Relaxed structures from a DFT study of interstitial Ar at the extrinsic stacking fault on (111) in Si (Fd-3m)

They can include metastable forms, forms that only their symmetry keeps from distorting, and reference structures, such as a clean host or a free molecule. Many lattices were held, and may come from another functional. Learned potentials proposed many of the starting structures, and made any amorphous part.

A periodic cell with the fault and a point defect at one site (1 Ar and 240 Si atoms), relaxed in r2SCAN:
241
Lattice="11.54 -6.6626 0 0 13.3252 0 0 0 31.4439" pbc="T T T"
Si 9.612 -3.331 2.337
Si 3.844 0 2.335
Si 7.69 0.002 2.337
Si 11.536 0 2.336
Si 1.917 3.328 2.338
Si 5.767 3.332 2.336
Si 9.615 3.336 2.337
Si 3.842 6.662 2.337
Si 7.689 6.664 2.337
Si 11.536 6.663 2.336
Si 1.921 9.994 2.335
Si 5.765 9.995 2.336
Si 11.535 -4.443 3.122
Si 5.768 -1.11 3.12
Si 9.614 -1.11 3.121
Si 3.844 2.22 3.119
Si 7.693 2.224 3.118
Si 11.538 2.221 3.119
Si 1.92 5.549 3.118
Si 5.767 5.552 3.121
Si 9.614 5.555 3.122
Si 3.845 8.883 3.12
Si 7.69 8.884 3.121
Si 1.921 12.215 3.119
Si 5.778 -1.115 5.474
Si 9.622 -1.114 5.476
Si 0.003 2.216 5.476
Si 3.852 2.215 5.473
Si 7.703 2.22 5.47
Si 1.927 5.542 5.471
Si 5.774 5.546 5.476
Si 9.621 5.55 5.476
Si 0.007 8.879 5.473
Si 3.853 8.877 5.474
Si 7.698 8.879 5.476
Si 1.929 12.21 5.474
Si 5.782 1.109 6.249
Si 1.93 7.762 6.249
Si 9.622 -5.557 6.262
Si 7.701 -2.226 6.261
Si 1.929 1.105 6.257
Si 9.624 1.108 6.258
Si 0.005 4.435 6.261
Si 3.851 4.434 6.26
Si 7.7 4.439 6.261
Si 5.777 7.766 6.26
Si 0.006 11.1 6.258
Si 3.855 11.098 6.254
Si 9.631 -5.561 8.616
Si 3.864 -2.232 8.607
Si 7.71 -2.231 8.616
Si 1.937 1.101 8.612
Si 5.796 1.108 8.599
Si 9.633 1.105 8.613
Si 0.011 4.43 8.616
Si 3.857 4.429 8.615
Si 7.707 4.436 8.616
Si 1.938 7.75 8.599
Si 5.786 7.761 8.616
Si 0.014 11.095 8.612
Si 9.632 -3.344 9.406
Si 0.015 -0.009 9.401
Si 3.876 -0.003 9.37
Si 7.713 -0.008 9.395
Si 1.933 3.318 9.403
Si 5.784 3.324 9.396
Si 9.632 3.327 9.401
Si 3.863 6.649 9.396
Si 0.014 6.652 9.395
Si 7.711 6.654 9.406
Si 1.94 9.968 9.37
Si 5.787 9.982 9.395
Si 3.9 -0.002 11.713
Si 7.722 -0.01 11.747
Si 5.788 3.324 11.748
Si 0.017 6.649 11.748
Si 3.869 6.641 11.75
Si 1.95 9.949 11.714
Si 5.792 9.978 11.747
Si 9.635 -3.348 11.763
Si 0.029 -0.018 11.757
Si 1.934 3.313 11.759
Si 9.636 3.326 11.757
Si 7.717 6.653 11.762
Si 1.991 -1.149 12.434
Si 5.804 -1.125 12.529
Si 9.639 -1.125 12.546
Si 3.867 2.21 12.535
Si 7.711 2.213 12.532
Si 1.939 5.537 12.533
Si 5.794 5.541 12.548
Si 0.019 8.87 12.534
Si 3.873 8.861 12.532
Si 0.015 2.2 12.567
Si 9.642 5.544 12.561
Si 7.711 8.872 12.552
Si 2.079 -1.199 14.773
Si 7.7 -4.446 14.928
Si 5.825 -1.125 14.901
Si 9.649 -1.139 14.921
Si 3.873 2.215 14.911
Si 7.709 2.211 14.901
Si 1.941 5.538 14.903
Si 5.815 5.543 14.925
Si 9.655 5.538 14.949
Si 3.881 8.842 14.906
Si 0.017 8.863 14.91
Si 0.024 2.188 14.957
Si 0.183 13.209 15.53
Si 3.913 -0.012 15.676
Si 7.731 0.001 15.697
Si 1.943 3.32 15.7
Si 5.793 3.326 15.71
Si 9.631 3.312 15.697
Si 0.02 6.644 15.709
Si 3.865 6.628 15.7
Si 1.961 9.948 15.676
Si 5.776 9.988 15.719
Si 9.61 -3.351 15.757
Si 7.722 6.676 15.754
Si 0.84 12.815 17.745
Si 4.004 -0.007 18.034
Si 7.68 0.132 18.041
Si 1.881 3.31 18.046
Si 9.59 3.352 18.043
Si 3.736 6.621 18.043
Si 1.972 9.911 18.037
Si 9.438 -3.135 18.105
Si 11.502 -0.015 18.061
Si 5.751 3.389 18.061
Si 7.518 6.711 18.103
Si 5.751 9.992 18.076
Ar 10.547 -5.835 18.224
Si 3.842 -2.218 18.847
Si 2.132 1.096 18.836
Si 11.479 -2.238 18.87
Si 7.563 -2.04 18.864
Si 9.615 1.139 18.854
Si 5.814 1.205 18.857
Si 3.796 4.431 18.852
Si 7.677 4.494 18.872
Si 1.874 7.719 18.855
Si 5.6 7.765 18.852
Si 0.045 10.954 18.854
Si 8.309 -4.795 19.4
Si 7.653 -2.207 21.219
Si 11.508 -2.212 21.239
Si 1.903 1.104 21.204
Si 5.748 1.133 21.227
Si 9.587 1.122 21.226
Si 3.817 4.46 21.224
Si 7.668 4.462 21.241
Si 11.525 4.46 21.219
Si 1.892 7.781 21.227
Si 5.741 7.795 21.211
Si 3.82 11.118 21.221
Si 9.475 7.852 21.316
Si 11.467 -6.621 21.934
Si 3.824 0.011 22.007
Si 7.664 0.016 22.02
Si 11.511 0.013 22.015
Si 1.9 3.336 21.993
Si 5.741 3.349 22.015
Si 9.595 3.343 22.001
Si 3.819 6.679 22.015
Si 1.9 10.008 22.008
Si 5.739 10.007 22.006
Si 9.576 -3.275 22.082
Si 7.622 6.666 22.083
Si 11.498 -6.638 24.312
Si 9.583 -3.282 24.414
Si 3.821 0.011 24.362
Si 7.664 0.025 24.372
Si 11.51 0.014 24.369
Si 1.895 3.335 24.352
Si 5.74 3.349 24.37
Si 9.595 3.348 24.358
Si 3.809 6.673 24.368
Si 7.634 6.664 24.415
Si 1.898 10.01 24.363
Si 5.74 10.008 24.361
Si 11.508 -4.428 25.139
Si 1.882 -1.087 25.126
Si 5.745 -1.097 25.148
Si 3.819 2.231 25.146
Si 7.668 2.243 25.149
Si 11.517 2.236 25.147
Si 1.892 5.558 25.145
Si 9.589 5.57 25.138
Si 3.82 8.896 25.148
Si 9.585 -1.07 25.181
Si 5.718 5.559 25.181
Si 7.661 8.901 25.159
Si 11.52 -4.436 27.496
Si 1.897 -1.097 27.487
Si 5.748 -1.1 27.502
Si 9.594 -1.086 27.526
Si 3.825 2.229 27.502
Si 7.675 2.237 27.504
Si 11.521 2.233 27.503
Si 1.899 5.556 27.502
Si 5.736 5.558 27.526
Si 9.601 5.564 27.496
Si 3.824 8.894 27.502
Si 7.668 8.897 27.51
Si 7.671 -2.208 28.293
Si 11.518 -2.214 28.287
Si 1.903 1.118 28.285
Si 5.752 1.122 28.284
Si 9.598 1.132 28.299
Si 3.818 4.445 28.299
Si 7.675 4.456 28.287
Si 11.522 4.453 28.284
Si 1.903 7.78 28.284
Si 5.746 7.784 28.293
Si 9.596 7.783 28.284
Si 3.822 11.117 28.279
Si 7.679 -2.214 30.646
Si 11.526 -2.218 30.642
Si 1.911 1.114 30.64
Si 5.758 1.117 30.64
Si 3.829 4.444 30.65
Si 7.682 4.45 30.641
Si 11.529 4.449 30.64
Si 1.91 7.777 30.64
Si 5.755 7.78 30.646
Si 9.604 7.779 30.64
Si 3.832 11.111 30.636
Si 9.605 1.122 30.65
Si 5.756 -3.324 31.426
Si 9.604 -3.327 31.426
Si 3.836 0.005 31.424
Si 7.682 0.007 31.428
Si 11.529 0.004 31.425
Si 1.908 3.332 31.429
Si 5.759 3.337 31.425
Si 9.607 3.342 31.429
Si 3.834 6.666 31.428
Si 7.682 6.669 31.427
Si 11.529 6.668 31.425
Si 1.912 9.998 31.424

A periodic cell with the fault and a point defect at one site (1 Ar and 240 Si atoms), relaxed in r2SCAN:
241
Lattice="11.54 -6.6626 0 0 13.3252 0 0 0 31.4439" pbc="T T T"
Si 3.826 -0.017 0.009
Si 1.929 10.02 0.009
Si 10.322 -5.955 1.852
Si 5.819 -3.358 2.342
Si 9.584 -3.244 2.327
Ar 1.063 -0.613 2.304
Si 7.797 0.049 2.326
Si 1.922 3.291 2.331
Si 5.781 3.29 2.336
Si 9.652 3.353 2.332
Si 3.857 6.551 2.327
Si 7.598 6.643 2.329
Si 0.041 6.669 2.336
Si 4.105 -0.034 2.371
Si 2.078 9.784 2.37
Si 11.475 -4.341 3.114
Si 5.977 -1.141 3.143
Si 9.661 -1.043 3.131
Si 3.862 2.182 3.139
Si 7.731 2.238 3.124
Si 1.928 5.512 3.125
Si 5.731 5.479 3.132
Si 9.497 5.561 3.111
Si 3.978 8.724 3.144
Si 0.04 8.885 3.139
Si 7.729 8.861 3.118
Si 2.823 11.691 3.505
Si 7.721 -4.457 5.475
Si 5.843 -1.131 5.499
Si 9.662 -1.122 5.483
Si 0.019 2.196 5.459
Si 3.89 2.204 5.489
Si 7.735 2.207 5.479
Si 1.957 5.523 5.48
Si 5.802 5.518 5.484
Si 9.649 5.549 5.457
Si 3.901 8.832 5.499
Si 0.036 8.853 5.489
Si 2.019 -1.167 5.624
Si 9.643 -5.567 6.266
Si 3.955 -2.282 6.339
Si 7.754 -2.246 6.283
Si 1.961 1.102 6.255
Si 5.815 1.094 6.271
Si 9.651 1.09 6.278
Si 0.039 4.412 6.266
Si 3.881 4.422 6.278
Si 7.74 4.423 6.265
Si 1.96 7.743 6.271
Si 5.821 7.734 6.283
Si 0.026 11.075 6.255
Si 9.647 -5.57 8.621
Si 7.738 -2.241 8.636
Si 1.951 1.09 8.615
Si 5.806 1.093 8.626
Si 9.65 1.096 8.63
Si 0.034 4.422 8.622
Si 3.876 4.42 8.63
Si 7.727 4.423 8.622
Si 5.81 7.744 8.636
Si 1.957 7.751 8.626
Si 0.031 11.09 8.615
Si 3.915 -2.26 8.683
Si 5.832 -3.367 9.44
Si 9.657 -3.352 9.415
Si 0.029 -0.017 9.403
Si 3.881 -0.017 9.406
Si 7.728 -0.018 9.412
Si 1.954 3.31 9.41
Si 5.803 3.314 9.409
Si 9.65 3.315 9.41
Si 0.032 6.643 9.409
Si 3.879 6.642 9.412
Si 7.732 6.639 9.415
Si 1.956 9.973 9.405
Si 5.809 -3.354 11.783
Si 9.646 -3.349 11.767
Si 0.026 -0.015 11.758
Si 3.873 -0.014 11.76
Si 7.72 -0.015 11.764
Si 1.949 3.314 11.762
Si 5.797 3.316 11.761
Si 9.644 3.318 11.762
Si 0.026 6.647 11.761
Si 3.872 6.646 11.764
Si 7.723 6.645 11.767
Si 1.948 9.978 11.76
Si 1.948 -1.125 12.545
Si 5.796 -1.125 12.549
Si 9.643 -1.126 12.55
Si 3.873 2.207 12.548
Si 7.72 2.207 12.548
Si 1.948 5.536 12.548
Si 5.796 5.537 12.55
Si 0.025 8.868 12.548
Si 3.872 8.868 12.549
Si 7.729 -4.462 12.563
Si 0.027 2.204 12.552
Si 9.645 5.536 12.552
Si 7.714 -4.454 14.932
Si 1.94 -1.12 14.919
Si 5.786 -1.119 14.922
Si 9.633 -1.121 14.922
Si 0.018 2.21 14.924
Si 3.864 2.212 14.92
Si 7.71 2.212 14.921
Si 1.939 5.541 14.921
Si 5.787 5.542 14.923
Si 9.635 5.542 14.924
Si 0.016 8.873 14.92
Si 3.862 8.873 14.922
Si 5.785 -3.341 15.708
Si 9.635 -3.34 15.712
Si 0.016 -0.01 15.71
Si 3.861 -0.008 15.706
Si 7.709 -0.009 15.707
Si 1.939 3.322 15.709
Si 5.786 3.322 15.708
Si 9.632 3.321 15.709
Si 0.016 6.653 15.708
Si 3.861 6.653 15.707
Si 7.71 6.651 15.712
Si 1.937 9.984 15.706
Si 5.777 -3.336 18.058
Si 9.627 -3.336 18.061
Si 0.009 -0.005 18.059
Si 3.854 -0.002 18.055
Si 7.701 -0.005 18.057
Si 1.932 3.327 18.059
Si 5.778 3.326 18.058
Si 9.625 3.325 18.059
Si 0.009 6.658 18.058
Si 3.855 6.658 18.057
Si 7.702 6.656 18.061
Si 1.929 9.989 18.055
Si 9.624 -5.557 18.846
Si 3.849 -2.223 18.836
Si 7.701 -2.225 18.843
Si 1.93 1.107 18.845
Si 5.777 1.105 18.844
Si 9.624 1.105 18.844
Si 0.009 4.438 18.845
Si 3.855 4.438 18.844
Si 7.7 4.435 18.845
Si 1.931 7.769 18.844
Si 5.777 7.768 18.843
Si 0.006 11.1 18.845
Si 9.616 -5.552 21.219
Si 3.836 -2.215 21.205
Si 7.691 -2.219 21.215
Si 1.921 1.113 21.218
Si 5.767 1.111 21.217
Si 9.615 1.109 21.216
Si 0 4.444 21.216
Si 3.847 4.443 21.216
Si 7.691 4.44 21.216
Si 11.536 4.442 21.218
Si 1.921 7.775 21.217
Si 5.767 7.774 21.215
Si 11.538 -6.662 22.007
Si 5.756 -3.323 21.983
Si 9.616 -3.328 22.002
Si 3.842 0.002 22.003
Si 7.69 0.001 22.004
Si 11.538 0.002 22.006
Si 1.923 3.336 22.003
Si 5.767 3.332 22.006
Si 9.613 3.329 22.003
Si 3.844 6.664 22.005
Si 7.691 6.662 22.002
Si 1.919 9.997 22.003
Si 5.74 -3.314 24.327
Si 11.531 -6.658 24.36
Si 9.608 -3.325 24.354
Si 3.834 0.007 24.356
Si 7.683 0.004 24.357
Si 11.532 0.006 24.359
Si 1.916 3.341 24.354
Si 5.76 3.334 24.359
Si 9.605 3.332 24.354
Si 3.837 6.668 24.357
Si 7.683 6.666 24.354
Si 1.91 10.001 24.356
Si 7.657 -4.421 25.09
Si 11.536 -4.433 25.137
Si 1.914 -1.105 25.146
Si 5.755 -1.102 25.136
Si 9.608 -1.104 25.14
Si 3.834 2.226 25.141
Si 7.681 2.224 25.145
Si 11.529 2.228 25.141
Si 1.914 5.561 25.144
Si 5.76 5.557 25.14
Si 9.607 5.55 25.138
Si 3.832 8.892 25.136
Si 7.63 -4.405 27.424
Si 11.524 -4.432 27.489
Si 1.91 -1.103 27.504
Si 5.75 -1.097 27.492
Si 9.604 -1.102 27.495
Si 3.825 2.227 27.497
Si 7.676 2.227 27.501
Si 11.523 2.236 27.497
Si 1.909 5.563 27.501
Si 5.756 5.559 27.495
Si 9.6 5.56 27.49
Si 3.825 8.893 27.492
Si 9.542 -5.51 28.157
Si 3.834 -2.214 28.285
Si 7.672 -2.206 28.268
Si 11.527 -2.213 28.279
Si 1.907 1.113 28.298
Si 5.747 1.119 28.286
Si 9.604 1.12 28.28
Si 3.832 4.447 28.28
Si 7.68 4.449 28.28
Si 11.53 4.454 28.298
Si 1.904 7.788 28.286
Si 5.746 7.784 28.268
Si 9.474 -5.471 30.48
Si 3.852 -2.224 30.644
Si 7.677 -2.194 30.625
Si 11.522 -2.209 30.634
Si 5.738 1.119 30.648
Si 9.605 1.124 30.634
Si 3.829 4.445 30.634
Si 7.675 4.451 30.635
Si 1.899 7.796 30.647
Si 5.738 7.774 30.625
Si 1.878 1.11 30.66
Si 11.518 4.481 30.66
Si 11.359 -6.558 31.229
Si 5.775 -3.334 31.426
Si 9.588 -3.306 31.409
Si 7.68 0.021 31.419
Si 11.526 0.01 31.426
Si 1.907 3.336 31.421
Si 5.754 3.338 31.427
Si 9.605 3.343 31.421
Si 3.822 6.664 31.419
Si 7.656 6.674 31.409

A periodic cell with the fault and a point defect at one site (1 Ar and 240 Si atoms), relaxed in r2SCAN:
241
Lattice="11.54 -6.6626 0 0 13.3252 0 0 0 31.4439" pbc="T T T"
Si 11.474 -6.621 0.048
Si 5.88 -3.392 0.04
Si 3.913 0.041 0.049
Si 9.507 3.271 0.04
Si 1.923 3.462 0.041
Si 1.923 9.92 0.048
Si 11.522 -6.649 2.386
Si 5.792 -3.341 2.385
Si 9.618 -3.326 2.355
Si 3.865 0.013 2.386
Si 7.695 0 2.355
Si 11.537 0.003 2.355
Si 5.769 3.336 2.355
Si 9.595 3.322 2.386
Si 1.923 3.359 2.386
Si 3.849 6.666 2.355
Si 7.692 6.663 2.355
Si 1.923 9.975 2.386
Si 1.924 -1.108 3.129
Si 9.617 -1.108 3.141
Si 5.77 5.555 3.141
Si 7.71 -4.448 3.159
Si 5.782 -1.114 3.154
Si 0 2.236 3.153
Si 3.847 2.236 3.154
Si 7.678 2.215 3.16
Si 11.53 2.217 3.154
Si 9.606 5.549 3.154
Si 1.923 5.574 3.16
Si 3.858 8.88 3.154
Si 7.703 -4.445 5.509
Si 1.923 -1.108 5.486
Si 5.776 -1.112 5.505
Si 9.617 -1.108 5.496
Si 0.001 2.23 5.504
Si 3.846 2.23 5.505
Si 7.684 2.218 5.509
Si 11.534 2.221 5.505
Si 1.924 5.566 5.509
Si 5.77 5.555 5.497
Si 9.611 5.55 5.504
Si 3.853 8.883 5.505
Si 9.623 -5.553 6.288
Si 3.846 -2.218 6.277
Si 7.698 -2.222 6.285
Si 1.924 1.112 6.277
Si 5.764 1.109 6.288
Si 9.612 1.11 6.285
Si 0.001 4.45 6.285
Si 3.847 4.45 6.286
Si 7.689 4.441 6.285
Si 1.924 7.783 6.288
Si 5.775 7.773 6.285
Si 0.001 11.107 6.277
Si 9.62 -5.552 8.638
Si 3.846 -2.218 8.631
Si 7.695 -2.22 8.637
Si 1.923 1.112 8.631
Si 5.767 1.111 8.638
Si 9.614 1.111 8.637
Si 0 4.446 8.636
Si 3.847 4.446 8.637
Si 7.691 4.443 8.637
Si 1.923 7.779 8.639
Si 5.772 7.774 8.636
Si 0.001 11.107 8.631
Si 5.77 -3.329 9.413
Si 9.618 -3.33 9.417
Si 0.002 0.001 9.417
Si 3.844 0.001 9.417
Si 7.692 0.001 9.417
Si 1.923 3.333 9.413
Si 5.768 3.332 9.417
Si 9.617 3.334 9.413
Si 0 6.667 9.417
Si 3.847 6.667 9.417
Si 7.695 6.664 9.417
Si 1.923 9.999 9.417
Si 5.769 -3.329 11.764
Si 9.617 -3.33 11.766
Si 0.001 0.001 11.766
Si 3.845 0.001 11.767
Si 7.692 0.001 11.766
Si 1.923 3.332 11.764
Si 5.769 3.332 11.766
Si 9.617 3.333 11.764
Si 0 6.665 11.766
Si 3.846 6.665 11.766
Si 7.694 6.664 11.766
Si 1.923 9.997 11.767
Si 7.692 -4.44 12.549
Si 9.616 -1.109 12.548
Si 7.693 2.223 12.549
Si 1.923 5.553 12.549
Si 5.77 5.554 12.548
Si 1.923 -1.109 12.553
Si 5.769 -1.109 12.55
Si 0 2.222 12.55
Si 3.846 2.222 12.55
Si 9.617 5.554 12.55
Si 0 8.886 12.55
Si 3.846 8.886 12.55
Si 7.692 -4.44 14.919
Si 1.923 -1.109 14.923
Si 5.769 -1.109 14.921
Si 9.616 -1.109 14.917
Si 0 2.222 14.921
Si 3.846 2.222 14.921
Si 7.693 2.223 14.919
Si 1.923 5.553 14.919
Si 5.769 5.554 14.917
Si 9.617 5.554 14.921
Si 0 8.886 14.921
Si 3.846 8.886 14.921
Si 5.769 -3.33 15.704
Si 9.616 -3.329 15.702
Si -0.001 0.002 15.707
Si 3.846 0.002 15.706
Si 7.694 0.002 15.702
Si 11.539 0.001 15.702
Si 1.923 3.333 15.704
Si 5.77 3.334 15.702
Si 9.616 3.333 15.704
Si 3.846 6.663 15.702
Si 7.692 6.664 15.702
Si 1.923 9.995 15.706
Si 9.615 -3.327 18.049
Si 7.696 0.002 18.05
Si 11.539 0 18.05
Si 5.771 3.335 18.05
Si 3.847 6.662 18.05
Si 7.69 6.665 18.05
Si 11.539 -6.66 18.055
Si 5.77 -3.329 18.052
Si 3.847 0.003 18.055
Si 1.923 3.333 18.052
Si 9.616 3.333 18.052
Si 1.923 9.995 18.055
Si 9.611 -5.548 18.83
Si 3.847 -2.219 18.838
Si 7.692 -2.218 18.836
Si 11.539 -2.221 18.836
Si 1.923 1.113 18.838
Si 5.774 1.115 18.83
Si 9.618 1.113 18.836
Si 3.847 4.442 18.836
Si 7.694 4.445 18.836
Si 11.539 4.443 18.838
Si 1.923 7.77 18.83
Si 5.768 7.775 18.836
Si 9.606 -5.544 21.197
Si 3.848 -2.22 21.209
Si 7.691 -2.216 21.207
Si 11.538 -2.222 21.207
Si 1.923 1.115 21.209
Si 5.78 1.119 21.198
Si 9.62 1.113 21.207
Si 3.848 4.441 21.207
Si 7.695 4.447 21.207
Si 11.538 4.443 21.209
Si 1.923 7.763 21.198
Si 5.766 7.776 21.207
Si 11.527 -6.653 21.976
Si 5.771 -3.33 21.997
Si 9.612 -3.327 21.992
Si 3.859 0.01 21.976
Si 7.698 0.005 21.992
Si 1.923 3.335 21.997
Si 5.774 3.336 21.993
Si 9.615 3.333 21.998
Si 0 6.66 21.992
Si 3.846 6.66 21.992
Si 7.688 6.668 21.992
Si 1.923 9.982 21.976
Si 11.518 -6.648 24.32
Si 9.609 -3.325 24.343
Si 3.867 0.015 24.32
Si 7.699 0.006 24.343
Si 5.776 3.337 24.344
Si -0.001 6.658 24.344
Si 3.846 6.658 24.344
Si 7.686 6.669 24.344
Si 1.923 9.972 24.32
Si 5.772 -3.33 24.35
Si 1.923 3.337 24.35
Si 9.613 3.332 24.351
Si 1.923 -1.108 24.999
Si 7.694 -4.44 25.14
Si 11.532 -4.432 25.122
Si 5.78 -1.105 25.123
Si 9.616 -1.108 25.137
Si 3.854 2.231 25.123
Si 7.692 2.223 25.14
Si 11.537 2.213 25.123
Si 1.923 5.556 25.14
Si 5.769 5.555 25.138
Si 9.606 5.557 25.123
Si 3.849 8.876 25.123
Si 1.923 -1.108 27.309
Si 7.703 -4.445 27.498
Si 11.523 -4.407 27.475
Si 5.805 -1.11 27.476
Si 9.616 -1.108 27.497
Si 7.682 2.218 27.498
Si 11.52 2.194 27.476
Si 3.862 2.255 27.476
Si 1.923 5.567 27.498
Si 5.769 5.555 27.497
Si 9.581 5.552 27.476
Si 3.866 8.856 27.476
Si 3.917 -2.259 28.228
Si 1.923 1.195 28.228
Si 11.47 4.404 28.228
Si 9.625 -5.555 28.288
Si 7.709 -2.227 28.286
Si 5.761 1.108 28.288
Si 9.601 1.104 28.286
Si 7.677 4.436 28.286
Si -0.001 4.463 28.285
Si 3.847 4.463 28.286
Si 1.923 7.786 28.288
Si 5.785 7.766 28.286
Ar 1.924 -1.106 29.852
Si 7.722 -2.22 30.645
Si 11.527 -2.192 30.645
Si 9.6 1.089 30.646
Si 7.664 4.443 30.646
Si 3.86 4.47 30.646
Si 5.786 7.751 30.645
Si 9.587 -5.532 30.652
Si 3.998 -2.305 30.71
Si 5.799 1.13 30.653
Si 1.923 1.288 30.71
Si 11.389 4.358 30.71
Si 1.923 7.742 30.653
Si 9.629 -3.319 31.44
Si 7.695 -0.012 31.44
Si 11.526 0.01 31.44
Si 5.758 3.343 31.44
Si 3.861 6.672 31.441
Si 7.692 6.65 31.44
